Relaxed structures from a DFT study of the Si vacancy at the Si core of the basal 90° Shockley partial in SiC (P63mc)

They can include metastable forms and reference structures, such as a clean host or a free molecule. Learned potentials proposed many of the starting structures, and made any amorphous part.

The defect in the dipole's cell (C448Si447, charge +2), relaxed in r2SCAN:
895
Lattice="19.5527 -20.1928 -1.5565 17.7566 20.1928 1.5522 0 0 12.3107" pbc="T T T"
Si 8.972 -2.386 -0.185
C 8.887 -5.505 -0.062
C 17.577 -17.961 -0.02
Si 19.371 -17.339 -0.013
C 19.455 -15.447 -0.013
Si 15.946 -14.786 -0.011
Si 21.245 -14.823 -0.014
C 15.973 -12.899 -0.011
C 21.284 -12.92 -0.015
Si 14.211 -12.265 -0.009
Si 19.514 -12.286 -0.013
Si 24.853 -12.313 -0.023
C 14.206 -10.396 -0.011
C 19.521 -10.394 -0.013
C 24.865 -10.398 -0.018
Si 12.43 -9.785 -0.011
Si 17.743 -9.762 -0.011
Si 23.083 -9.757 -0.015
Si 28.432 -9.764 -0.021
C 12.411 -7.914 -0.017
C 17.72 -7.87 -0.01
C 23.077 -7.841 -0.012
C 28.438 -7.827 -0.018
Si 8.881 -7.354 -0.032
Si 14.17 -7.279 -0.011
Si 19.488 -7.241 -0.01
Si 24.857 -7.198 -0.012
Si 30.23 -7.205 -0.025
C 14.129 -5.403 -0.008
C 19.436 -5.35 -0.008
C 24.832 -5.275 -0.01
C 30.25 -5.281 -0.033
Si 10.642 -4.886 -0.018
Si 5.405 -4.814 -0.021
Si 15.872 -4.746 -0.006
Si 21.197 -4.708 -0.009
Si 32.072 -4.682 -0.02
Si 26.616 -4.6 0.01
C 10.651 -3.056 -0.008
C 5.484 -2.927 -0.02
C 15.775 -2.855 0.002
C 21.089 -2.811 -0.008
C 32.143 -2.771 -0.027
C 26.578 -2.625 0.043
Si 13.988 -2.252 0.004
Si 3.783 -2.239 0.008
Si 19.266 -2.198 -0.003
Si 24.647 -2.116 0.002
Si 30.364 -2.099 -0.039
C 13.791 -0.365 0.029
C 19.072 -0.313 0.003
C 35.983 -0.299 -0.024
C 4.047 -0.347 0.067
Si 5.929 0.242 0.121
Si 11.993 0.229 0.072
Si 27.206 0.586 0.422
Si 9.406 0.204 1.201
C 8.067 -3.029 1.362
Si 25.079 0.531 1.413
C 8.97 2.096 1.412
C 20.228 -17.979 1.528
C 22.119 -15.466 1.526
C 16.81 -15.427 1.525
Si 23.921 -14.853 1.519
Si 18.59 -14.804 1.525
C 13.33 -12.875 1.53
C 18.625 -12.909 1.525
C 23.954 -12.939 1.518
Si 16.861 -12.275 1.526
Si 22.179 -12.296 1.522
C 11.55 -10.407 1.53
C 16.861 -10.394 1.526
C 22.191 -10.393 1.524
C 27.539 -10.408 1.517
Si 9.772 -9.808 1.53
Si 15.086 -9.77 1.528
Si 20.408 -9.761 1.526
Si 25.759 -9.758 1.52
C 9.763 -7.945 1.514
C 15.062 -7.889 1.527
C 20.391 -7.86 1.528
C 25.76 -7.83 1.523
Si 11.527 -7.323 1.528
Si 16.823 -7.253 1.529
Si 22.165 -7.227 1.527
Si 27.543 -7.188 1.522
C 6.253 -5.458 1.516
C 11.507 -5.463 1.53
C 16.772 -5.369 1.532
C 22.12 -5.329 1.529
C 27.549 -5.255 1.527
Si 8.026 -4.878 1.458
Si 13.239 -4.785 1.53
Si 18.524 -4.725 1.532
Si 23.889 -4.677 1.528
Si 29.377 -4.652 1.52
C 2.878 -2.871 1.538
C 13.167 -2.895 1.542
C 18.416 -2.831 1.536
C 23.788 -2.778 1.529
C 29.445 -2.75 1.516
Si 6.368 -2.359 1.525
Si 11.394 -2.31 1.527
Si 16.611 -2.215 1.543
Si 21.944 -2.178 1.533
Si 33.108 -2.168 1.515
C 1.33 -0.316 1.542
C 21.729 -0.293 1.535
C 33.339 -0.274 1.477
Si 19.912 0.329 1.544
Si 35.151 0.342 1.51
Si 29.929 0.412 1.519
C 3.349 2.194 1.547
C 19.742 2.218 1.547
Si 5.181 2.795 1.542
Si 10.756 2.757 1.515
Si 16.162 2.822 1.549
Si 21.481 2.863 1.55
Si 31.869 2.908 1.545
C 5.248 4.697 1.533
C 10.691 4.661 1.53
C 16.075 4.713 1.545
C 31.926 4.788 1.545
Si 7.057 5.306 1.506
Si 12.473 5.316 1.539
Si 17.845 5.355 1.547
C 7.078 7.23 1.523
C 12.445 7.229 1.539
C 17.803 7.25 1.546
C 28.431 7.328 1.548
Si 10.656 7.854 1.535
Si 16.015 7.871 1.544
C 10.657 9.777 1.536
C 16.006 9.768 1.542
C 21.331 9.761 1.546
C 26.643 9.772 1.544
Si 14.229 10.405 1.539
Si 19.558 10.395 1.544
Si 24.867 10.381 1.545
C 24.864 12.247 1.537
C 14.245 12.317 1.538
C 19.569 12.286 1.543
Si 16.036 12.933 1.541
Si 21.345 12.897 1.542
C 16.084 14.83 1.54
C 21.384 14.779 1.542
Si 17.884 15.452 1.544
C 17.988 17.35 1.548
Si 16.24 17.999 1.541
Si 27.659 -2.087 1.591
C 11.157 -0.42 1.593
C 16.404 -0.33 1.562
Si 3.145 0.302 1.563
Si 14.577 0.286 1.585
C 14.391 2.179 1.552
C 30.091 2.299 1.564
C 24.932 2.375 1.565
Si 26.671 3.013 1.65
C 21.41 4.744 1.554
C 26.674 4.854 1.596
Si 23.156 5.401 1.565
Si 28.435 5.473 1.559
C 23.127 7.276 1.556
Si 21.346 7.885 1.55
Si 26.655 7.915 1.558
C 6.74 -0.524 1.757
C 28.16 -0.233 1.75
C 8.274 -0.527 2.47
Si 8.804 -2.358 2.905
Si 8.88 -7.34 3.048
C 8.876 -5.481 3.021
Si 24.689 -2.128 3.041
Si 30.411 -2.109 3.049
C 24.46 -0.242 3.019
C 30.825 -0.245 2.992
Si 32.569 0.37 3.037
Si 7.942 2.718 2.97
C 7.955 4.642 3.024
C 17.575 -17.96 3.06
Si 19.369 -17.338 3.065
C 19.453 -15.446 3.064
Si 15.958 -14.771 3.065
Si 21.244 -14.822 3.063
C 15.98 -12.891 3.066
C 21.283 -12.92 3.062
Si 14.214 -12.267 3.068
Si 19.513 -12.285 3.064
Si 24.855 -12.315 3.054
C 14.208 -10.399 3.068
C 19.52 -10.394 3.065
C 24.866 -10.4 3.059
Si 12.433 -9.79 3.068
Si 17.742 -9.763 3.066
Si 23.083 -9.76 3.063
Si 28.432 -9.764 3.057
C 12.417 -7.924 3.062
C 17.719 -7.871 3.067
C 23.074 -7.846 3.065
C 28.438 -7.829 3.061
Si 14.172 -7.28 3.065
Si 19.487 -7.242 3.067
Si 24.854 -7.206 3.062
Si 30.231 -7.206 3.066
C 14.132 -5.404 3.065
C 19.434 -5.351 3.07
C 24.829 -5.291 3.062
C 30.254 -5.284 3.071
Si 5.405 -4.819 3.065
Si 10.615 -4.83 3.05
Si 15.872 -4.744 3.071
Si 21.196 -4.71 3.067
Si 32.083 -4.694 3.064
Si 26.614 -4.629 3.056
C 5.489 -2.941 3.072
C 10.572 -2.936 3.057
C 15.772 -2.851 3.079
C 21.086 -2.815 3.07
C 32.172 -2.797 3.067
C 26.573 -2.693 3.055
Si 3.777 -2.249 3.078
Si 13.979 -2.246 3.086
Si 19.266 -2.2 3.075
C 3.963 -0.35 3.107
C 13.705 -0.364 3.141
C 19.073 -0.315 3.08
C 35.987 -0.299 3.064
Si 5.761 0.239 3.144
Si 0.497 0.323 3.086
Si 17.261 0.312 3.09
Si 22.58 0.36 3.061
C 6.066 2.13 3.065
C 11.667 2.121 3.086
C 17.085 2.205 3.086
C 22.375 2.241 3.093
C 32.716 2.261 3.072
Si 2.487 2.83 3.089
Si 13.458 2.783 3.091
Si 18.838 2.842 3.086
Si 24.087 2.922 3.122
Si 34.493 2.878 3.072
Si 29.289 3.016 3.099
C 13.382 4.683 3.081
C 18.753 4.728 3.087
C 24.046 4.789 3.116
C 29.307 4.86 3.089
Si 9.761 5.278 3.063
Si 15.162 5.336 3.084
Si 20.51 5.371 3.092
Si 25.79 5.444 3.132
Si 31.079 5.449 3.083
C 9.759 7.21 3.072
C 15.125 7.24 3.082
C 20.471 7.258 3.089
C 25.776 7.305 3.105
Si 7.978 7.86 3.066
Si 13.335 7.862 3.08
Si 18.687 7.877 3.085
Si 23.998 7.9 3.097
Si 29.315 7.928 3.087
C 13.332 9.771 3.079
C 18.673 9.764 3.083
C 23.985 9.764 3.086
Si 11.553 10.42 3.076
Si 16.898 10.4 3.081
Si 22.212 10.388 3.084
C 11.564 12.348 3.076
C 16.914 12.301 3.08
C 22.215 12.267 3.081
Si 18.697 12.918 3.082
Si 23.988 12.867 3.076
Si 13.363 12.954 3.077
C 18.745 14.809 3.083
C 13.401 14.858 3.075
Si 20.533 15.427 3.083
Si 15.215 15.471 3.08
C 15.314 17.371 3.08
Si 18.901 17.98 3.089
Si 11.823 0.221 3.188
C 27.542 2.378 3.182
Si 27.899 0.572 3.455
Si 8.337 0.213 4.292
Si 29.998 0.561 4.443
C 8.053 -3.007 4.496
C 8.796 2.081 4.501
C 20.224 -17.977 4.605
Si 22.036 -17.359 4.608
C 22.118 -15.464 4.601
C 16.807 -15.428 4.604
Si 23.92 -14.851 4.594
Si 18.589 -14.805 4.604
C 13.326 -12.881 4.607
C 18.624 -12.91 4.604
C 23.953 -12.939 4.594
Si 16.861 -12.274 4.606
Si 22.178 -12.297 4.6
C 11.55 -10.411 4.608
C 16.861 -10.393 4.606
C 22.19 -10.396 4.601
C 27.538 -10.408 4.594
Si 9.774 -9.808 4.604
Si 15.085 -9.769 4.607
Si 20.408 -9.762 4.604
Si 25.758 -9.761 4.598
C 9.764 -7.947 4.587
C 15.062 -7.888 4.606
C 20.391 -7.86 4.605
C 25.757 -7.834 4.601
Si 11.527 -7.32 4.592
Si 16.822 -7.253 4.607
Si 22.164 -7.229 4.603
Si 27.54 -7.194 4.599
C 6.254 -5.464 4.598
C 11.505 -5.457 4.583
C 16.771 -5.369 4.609
C 22.121 -5.329 4.605
C 27.53 -5.255 4.604
Si 8.017 -4.868 4.557
Si 13.246 -4.796 4.604
Si 18.524 -4.726 4.609
Si 23.892 -4.68 4.596
Si 29.334 -4.609 4.591
C 2.881 -2.865 4.62
C 13.181 -2.916 4.614
C 18.415 -2.833 4.613
C 23.807 -2.773 4.591
C 29.327 -2.63 4.584
Si 11.413 -2.363 4.627
Si 6.371 -2.3 4.608
Si 16.612 -2.216 4.618
Si 21.951 -2.18 4.602
Si 33.118 -2.169 4.598
Si 27.399 -2.084 4.634
C 1.345 -0.316 4.638
C 16.417 -0.33 4.626
C 21.741 -0.296 4.599
C 33.355 -0.276 4.594
Si 14.601 0.288 4.641
Si 19.916 0.328 4.613
Si 35.157 0.343 4.609
Si 25.182 0.382 4.626
C 3.363 2.188 4.632
C 14.406 2.181 4.624
C 19.741 2.217 4.626
C 30.155 2.405 4.618
Si 10.686 2.684 4.598
Si 5.201 2.781 4.626
Si 16.169 2.825 4.624
Si 21.482 2.861 4.632
Si 31.907 2.953 4.61
C 10.657 4.621 4.609
C 5.256 4.687 4.613
C 16.079 4.714 4.622
C 21.409 4.743 4.634
C 31.948 4.819 4.618
Si 7.064 5.292 4.586
Si 12.455 5.296 4.616
Si 17.846 5.356 4.624
Si 23.154 5.404 4.645
Si 28.434 5.46 4.635
C 7.08 7.222 4.601
C 12.437 7.218 4.617
C 17.804 7.251 4.624
C 23.125 7.277 4.637
C 28.43 7.319 4.627
Si 10.654 7.854 4.612
Si 16.016 7.871 4.621
Si 21.345 7.886 4.629
Si 26.656 7.911 4.64
C 10.657 9.777 4.614
C 16.007 9.768 4.62
C 21.33 9.761 4.624
C 26.643 9.768 4.625
Si 14.229 10.407 4.618
Si 19.558 10.395 4.622
Si 24.869 10.382 4.623
C 14.245 12.317 4.618
C 19.568 12.285 4.621
C 24.866 12.251 4.614
Si 16.037 12.932 4.619
Si 21.344 12.896 4.621
C 16.085 14.829 4.62
C 21.383 14.777 4.621
Si 17.885 15.452 4.623
C 17.991 17.351 4.628
Si 16.243 17.998 4.623
C 6.589 -0.403 4.686
Si 3.172 0.298 4.665
C 24.985 2.269 4.651
Si 26.686 2.956 4.713
C 26.681 4.815 4.676
C 11.026 -0.533 4.837
C 26.959 -0.253 4.819
C 9.482 -0.554 5.512
Si 8.971 -2.386 5.97
C 30.651 -0.2 6.042
C 17.569 -17.961 6.139
Si 19.368 -17.34 6.144
C 19.453 -15.448 6.143
Si 15.948 -14.782 6.142
Si 21.244 -14.824 6.142
C 15.973 -12.897 6.143
C 21.283 -12.921 6.14
Si 14.21 -12.268 6.145
Si 19.514 -12.286 6.142
Si 24.853 -12.314 6.133
C 14.205 -10.398 6.145
C 19.52 -10.395 6.143
C 24.864 -10.4 6.137
Si 12.43 -9.787 6.145
Si 17.743 -9.762 6.144
Si 23.08 -9.763 6.14
Si 28.432 -9.766 6.134
C 12.411 -7.915 6.139
C 17.72 -7.871 6.145
C 23.07 -7.851 6.143
C 28.436 -7.828 6.139
Si 8.881 -7.353 6.123
Si 14.17 -7.279 6.145
Si 19.487 -7.242 6.145
Si 24.847 -7.217 6.14
Si 30.227 -7.204 6.134
C 8.887 -5.505 6.093
C 14.129 -5.403 6.147
C 19.435 -5.351 6.147
C 24.813 -5.302 6.143
C 30.243 -5.266 6.13
Si 10.642 -4.886 6.137
Si 5.405 -4.814 6.134
Si 15.873 -4.746 6.149
Si 21.196 -4.711 6.144
Si 26.595 -4.679 6.146
Si 32.072 -4.68 6.135
C 10.651 -3.055 6.147
C 5.484 -2.927 6.136
C 21.09 -2.814 6.144
C 32.133 -2.772 6.13
Si 30.358 -2.082 6.092
C 24.329 -0.268 6.141
Si 32.501 0.385 6.108
C 11.694 2.122 6.142
C 32.704 2.266 6.146
Si 7.954 2.721 6.089
C 7.959 4.645 6.124
Si 9.761 5.281 6.143
C 9.76 7.212 6.149
Si 7.979 7.86 6.143
C 15.775 -2.855 6.157
C 26.521 -2.738 6.177
Si 13.988 -2.253 6.159
Si 3.783 -2.239 6.164
Si 19.266 -2.2 6.151
Si 24.625 -2.138 6.154
C 13.79 -0.365 6.183
C 4.046 -0.346 6.224
C 19.074 -0.315 6.156
C 35.987 -0.299 6.151
Si 11.993 0.229 6.227
Si 0.488 0.325 6.166
Si 17.251 0.312 6.168
Si 22.542 0.348 6.152
C 6.097 2.139 6.182
C 17.08 2.203 6.166
C 22.379 2.236 6.17
Si 13.47 2.795 6.154
Si 18.836 2.84 6.165
Si 24.1 2.907 6.177
Si 34.489 2.877 6.151
Si 29.29 2.986 6.163
C 13.386 4.689 6.156
C 18.75 4.726 6.165
C 24.05 4.774 6.183
C 29.301 4.838 6.168
Si 15.164 5.339 6.158
Si 20.508 5.37 6.169
Si 25.802 5.409 6.212
Si 31.075 5.442 6.157
C 15.126 7.242 6.159
C 20.469 7.257 6.167
C 25.782 7.281 6.187
Si 13.336 7.861 6.155
Si 18.686 7.877 6.163
Si 24.002 7.892 6.175
Si 29.314 7.923 6.164
C 13.332 9.77 6.155
C 18.673 9.764 6.161
C 23.988 9.758 6.163
Si 11.554 10.416 6.155
Si 16.898 10.4 6.159
Si 22.214 10.385 6.162
C 11.567 12.342 6.158
C 16.914 12.301 6.159
C 22.216 12.265 6.159
Si 18.697 12.919 6.16
Si 23.99 12.864 6.155
Si 13.365 12.952 6.159
C 18.746 14.81 6.161
C 13.405 14.855 6.161
Si 20.534 15.429 6.162
Si 15.218 15.469 6.161
C 15.319 17.368 6.164
Si 18.903 17.981 6.171
Si 5.928 0.242 6.276
C 27.555 2.311 6.278
Si 27.449 0.417 6.58
Si 9.406 0.204 7.356
C 8.068 -3.029 7.518
Si 8.026 -4.878 7.613
Si 25.186 0.465 7.622
Si 29.844 0.503 7.55
C 8.97 2.096 7.567
C 20.224 -17.979 7.685
C 22.118 -15.466 7.682
C 16.803 -15.429 7.68
Si 23.92 -14.853 7.675
Si 18.586 -14.806 7.681
C 13.326 -12.884 7.685
C 18.623 -12.911 7.681
C 23.953 -12.94 7.674
Si 16.859 -12.275 7.682
Si 22.178 -12.298 7.679
C 11.55 -10.412 7.684
C 16.86 -10.394 7.682
C 22.19 -10.396 7.68
C 27.538 -10.407 7.673
Si 9.773 -9.808 7.683
Si 15.085 -9.771 7.683
Si 20.407 -9.763 7.682
Si 25.757 -9.762 7.676
C 9.764 -7.945 7.669
C 15.062 -7.89 7.682
C 20.389 -7.862 7.684
C 25.756 -7.834 7.68
Si 11.528 -7.323 7.683
Si 16.823 -7.254 7.684
Si 22.162 -7.232 7.682
Si 27.54 -7.203 7.683
C 6.253 -5.459 7.671
C 11.507 -5.463 7.685
C 16.772 -5.369 7.687
C 22.116 -5.334 7.684
C 27.535 -5.261 7.689
Si 13.24 -4.785 7.685
Si 18.524 -4.726 7.687
Si 23.882 -4.686 7.684
Si 29.354 -4.652 7.672
C 2.879 -2.871 7.695
C 13.167 -2.894 7.698
C 18.415 -2.833 7.69
C 23.777 -2.788 7.688
C 29.366 -2.673 7.662
Si 6.368 -2.359 7.681
Si 11.394 -2.31 7.682
Si 27.515 -2.315 7.678
Si 16.61 -2.216 7.698
Si 21.934 -2.182 7.689
Si 33.09 -2.163 7.672
C 11.157 -0.42 7.748
C 1.332 -0.316 7.703
C 16.402 -0.33 7.715
C 21.721 -0.299 7.69
C 33.306 -0.269 7.66
Si 3.146 0.302 7.721
Si 14.575 0.286 7.739
Si 19.908 0.327 7.698
Si 35.137 0.344 7.682
C 3.349 2.194 7.704
C 14.39 2.179 7.706
C 19.742 2.217 7.703
C 24.969 2.314 7.733
C 30.099 2.343 7.692
Si 5.181 2.795 7.698
Si 10.755 2.757 7.67
Si 16.161 2.822 7.703
Si 21.482 2.862 7.704
Si 31.879 2.923 7.684
C 5.248 4.697 7.689
C 10.691 4.661 7.685
C 16.074 4.713 7.7
C 21.408 4.742 7.709
C 31.928 4.796 7.695
Si 7.057 5.306 7.662
Si 12.472 5.316 7.694
Si 17.843 5.355 7.702
Si 23.155 5.395 7.717
Si 28.438 5.45 7.714
C 7.078 7.23 7.679
C 12.445 7.229 7.695
C 17.802 7.25 7.701
C 23.125 7.271 7.711
C 28.429 7.311 7.705
Si 10.656 7.853 7.69
Si 16.015 7.871 7.699
Si 21.346 7.884 7.705
Si 26.657 7.911 7.714
C 10.657 9.776 7.693
C 16.006 9.767 7.698
C 21.331 9.76 7.701
C 26.646 9.769 7.7
Si 14.229 10.405 7.696
Si 19.559 10.395 7.7
Si 24.869 10.379 7.7
C 24.865 12.246 7.692
C 14.245 12.316 7.698
C 19.57 12.286 7.699
Si 16.037 12.932 7.699
Si 21.346 12.897 7.697
C 16.085 14.829 7.701
C 21.384 14.779 7.697
Si 17.885 15.451 7.702
C 17.989 17.349 7.708
Si 16.242 17.998 7.703
Si 26.703 2.896 7.815
C 26.7 4.77 7.776
C 6.741 -0.524 7.912
C 8.274 -0.527 8.625
Si 8.805 -2.358 9.06
C 30.597 -0.2 9.123
Si 7.943 2.717 9.125
C 17.561 -17.96 9.214
Si 19.362 -17.339 9.22
C 19.45 -15.447 9.22
Si 15.954 -14.775 9.222
Si 21.241 -14.823 9.219
C 15.977 -12.894 9.222
C 21.282 -12.92 9.218
Si 14.212 -12.27 9.225
Si 19.512 -12.287 9.22
Si 24.855 -12.316 9.211
C 14.207 -10.401 9.223
C 19.52 -10.395 9.221
C 24.866 -10.4 9.216
Si 12.433 -9.791 9.222
Si 17.742 -9.764 9.222
Si 23.083 -9.76 9.219
Si 28.431 -9.764 9.215
C 12.417 -7.925 9.216
C 17.719 -7.872 9.223
C 23.074 -7.845 9.221
C 28.436 -7.826 9.222
Si 8.881 -7.34 9.203
Si 14.172 -7.28 9.22
Si 19.486 -7.243 9.223
Si 24.853 -7.209 9.22
Si 30.227 -7.202 9.219
C 8.876 -5.481 9.176
C 14.132 -5.404 9.22
C 19.433 -5.352 9.226
C 24.825 -5.286 9.221
C 30.24 -5.263 9.22
Si 5.406 -4.819 9.22
Si 10.615 -4.83 9.206
Si 15.872 -4.744 9.227
Si 21.194 -4.712 9.225
Si 32.068 -4.678 9.217
Si 26.606 -4.646 9.234
C 5.49 -2.942 9.227
C 10.573 -2.936 9.212
C 15.772 -2.851 9.234
C 21.082 -2.819 9.227
C 32.124 -2.768 9.213
C 26.556 -2.646 9.233
Si 3.779 -2.249 9.234
Si 13.979 -2.246 9.242
Si 19.262 -2.2 9.231
Si 24.651 -2.126 9.209
Si 30.347 -2.082 9.21
C 19.062 -0.316 9.231
C 24.433 -0.251 9.181
C 35.978 -0.298 9.224
Si 0.493 0.323 9.244
Si 17.255 0.312 9.243
Si 22.565 0.357 9.212
Si 32.469 0.389 9.183
C 6.067 2.13 9.221
C 11.667 2.121 9.241
C 17.081 2.204 9.24
C 22.377 2.239 9.244
C 32.689 2.267 9.224
Si 2.485 2.83 9.245
Si 13.458 2.783 9.246
Si 18.834 2.843 9.239
Si 34.48 2.876 9.227
C 7.955 4.642 9.18
C 13.382 4.683 9.236
C 18.75 4.728 9.241
C 29.3 4.835 9.248
Si 9.761 5.278 9.219
Si 15.161 5.336 9.239
Si 20.506 5.372 9.244
Si 31.078 5.44 9.239
C 9.759 7.21 9.228
C 15.124 7.241 9.238
C 20.468 7.258 9.243
Si 7.978 7.859 9.222
Si 13.335 7.862 9.236
Si 18.686 7.878 9.24
Si 24 7.896 9.247
Si 29.314 7.922 9.241
C 13.331 9.772 9.235
C 18.673 9.764 9.238
C 23.987 9.761 9.24
Si 11.552 10.42 9.232
Si 16.899 10.401 9.237
Si 22.213 10.387 9.239
C 16.915 12.3 9.237
C 22.216 12.266 9.236
C 11.562 12.352 9.233
Si 18.698 12.918 9.238
Si 23.989 12.866 9.23
Si 13.362 12.958 9.234
C 18.746 14.809 9.239
C 13.396 14.866 9.234
Si 20.534 15.427 9.239
Si 15.211 15.474 9.237
C 15.301 17.376 9.238
Si 18.902 17.98 9.247
C 3.966 -0.351 9.262
C 13.705 -0.364 9.296
Si 5.763 0.239 9.3
Si 11.823 0.221 9.343
Si 24.091 2.914 9.264
Si 29.318 2.993 9.258
C 24.047 4.781 9.261
Si 25.794 5.426 9.275
C 25.779 7.291 9.254
C 27.641 2.128 9.458
C 27.947 0.816 10.142
Si 8.338 0.212 10.448
Si 29.849 0.591 10.631
Si 23.919 -14.851 10.75
C 23.953 -12.938 10.75
C 9.764 -7.947 10.742
Si 11.527 -7.32 10.746
C 11.505 -5.457 10.738
Si 8.018 -4.869 10.712
C 8.054 -3.007 10.651
C 29.329 -2.625 10.746
Si 33.095 -2.163 10.748
C 21.712 -0.297 10.741
C 33.291 -0.268 10.728
Si 25.159 0.419 10.747
C 8.797 2.081 10.657
Si 7.064 5.292 10.741
C 20.223 -17.978 10.756
Si 22.035 -17.36 10.762
C 22.118 -15.464 10.756
C 16.804 -15.43 10.76
Si 18.587 -14.806 10.76
C 13.327 -12.882 10.765
C 18.623 -12.911 10.76
Si 16.859 -12.276 10.762
Si 22.179 -12.296 10.755
C 11.551 -10.408 10.761
C 16.86 -10.394 10.762
C 22.191 -10.393 10.758
C 27.538 -10.408 10.75
Si 9.773 -9.808 10.758
Si 15.085 -9.769 10.761
Si 20.408 -9.761 10.759
Si 25.759 -9.758 10.755
C 15.061 -7.888 10.76
C 20.392 -7.86 10.761
C 25.758 -7.828 10.758
Si 16.822 -7.253 10.762
Si 22.166 -7.226 10.761
Si 27.538 -7.186 10.762
C 6.254 -5.464 10.753
C 16.771 -5.369 10.765
C 22.122 -5.327 10.762
C 27.529 -5.235 10.769
Si 13.246 -4.796 10.76
Si 18.524 -4.726 10.766
Si 23.892 -4.674 10.763
Si 29.33 -4.605 10.756
C 2.881 -2.865 10.774
C 13.182 -2.916 10.769
C 18.414 -2.833 10.77
C 23.805 -2.772 10.757
Si 11.413 -2.363 10.782
Si 6.372 -2.3 10.763
Si 16.612 -2.216 10.774
Si 21.943 -2.178 10.761
Si 27.45 -2.013 10.801
C 6.59 -0.404 10.842
C 1.347 -0.317 10.79
C 16.416 -0.33 10.782
C 27.039 -0.067 10.845
Si 3.174 0.297 10.818
Si 14.601 0.288 10.797
Si 19.901 0.328 10.762
Si 35.127 0.345 10.754
C 3.364 2.188 10.787
C 14.406 2.181 10.78
C 19.735 2.218 10.776
C 24.976 2.292 10.801
C 30.147 2.398 10.791
Si 10.686 2.684 10.754
Si 5.201 2.78 10.781
Si 16.169 2.825 10.779
Si 21.474 2.864 10.78
Si 31.9 2.947 10.778
C 10.658 4.621 10.765
C 5.255 4.687 10.769
C 16.079 4.715 10.777
C 21.405 4.745 10.783
C 26.686 4.809 10.81
C 31.94 4.812 10.778
Si 12.455 5.296 10.771
Si 17.846 5.356 10.779
Si 23.149 5.408 10.79
Si 28.441 5.452 10.796
C 7.08 7.222 10.757
C 12.437 7.218 10.772
C 17.803 7.251 10.779
C 23.123 7.279 10.785
C 28.432 7.313 10.783
Si 10.654 7.854 10.767
Si 16.016 7.872 10.776
Si 21.344 7.887 10.782
Si 26.657 7.912 10.787
C 10.656 9.777 10.769
C 16.006 9.768 10.775
C 21.33 9.762 10.778
C 26.645 9.768 10.775
Si 14.229 10.408 10.773
Si 19.558 10.395 10.777
Si 24.869 10.382 10.777
C 14.245 12.319 10.772
C 19.569 12.286 10.776
C 24.866 12.251 10.769
Si 16.037 12.934 10.774
Si 21.345 12.896 10.775
C 16.084 14.832 10.775
C 21.384 14.777 10.776
Si 17.884 15.453 10.778
C 17.986 17.353 10.783
Si 16.236 18 10.777
Si 26.675 2.964 10.897
C 11.027 -0.533 10.992
C 9.483 -0.554 11.668
C 24.284 -0.26 12.247
C 30.576 -0.199 12.199
Si 7.954 2.721 12.244
Si 0.486 0.325 12.312
Si 17.25 0.312 12.325
Si 22.514 0.349 12.282
Si 32.468 0.388 12.262
C 6.098 2.139 12.337
C 11.694 2.122 12.297
C 17.08 2.204 12.321
C 22.364 2.241 12.315
C 32.696 2.264 12.309
Si 13.471 2.795 12.31
Si 18.835 2.841 12.319
Si 24.073 2.936 12.326
Si 34.484 2.875 12.311
C 7.959 4.645 12.279
C 13.387 4.689 12.311
C 18.751 4.727 12.32
C 24.042 4.795 12.326
C 29.303 4.835 12.335
Si 9.761 5.282 12.298
Si 15.165 5.339 12.314
Si 20.508 5.371 12.324
Si 31.074 5.44 12.321
C 9.76 7.212 12.305
C 15.126 7.242 12.314
C 20.47 7.258 12.322
C 25.779 7.299 12.328
Si 7.978 7.86 12.299
Si 13.336 7.861 12.31
Si 18.686 7.878 12.319
Si 23.999 7.898 12.324
Si 29.315 7.927 12.32
C 13.332 9.77 12.31
C 18.673 9.765 12.316
C 23.986 9.762 12.317
Si 11.554 10.417 12.308
Si 16.898 10.401 12.314
Si 22.212 10.387 12.317
C 11.567 12.344 12.307
C 16.914 12.301 12.313
C 22.216 12.266 12.314
Si 18.697 12.919 12.315
Si 23.989 12.864 12.31
Si 13.363 12.956 12.31
C 18.746 14.811 12.316
C 13.399 14.864 12.308
Si 20.534 15.43 12.317
Si 15.212 15.474 12.313
C 15.303 17.377 12.312
Si 18.903 17.981 12.325
C 27.529 2.384 12.442
Si 29.283 2.978 12.352
Si 25.792 5.437 12.353
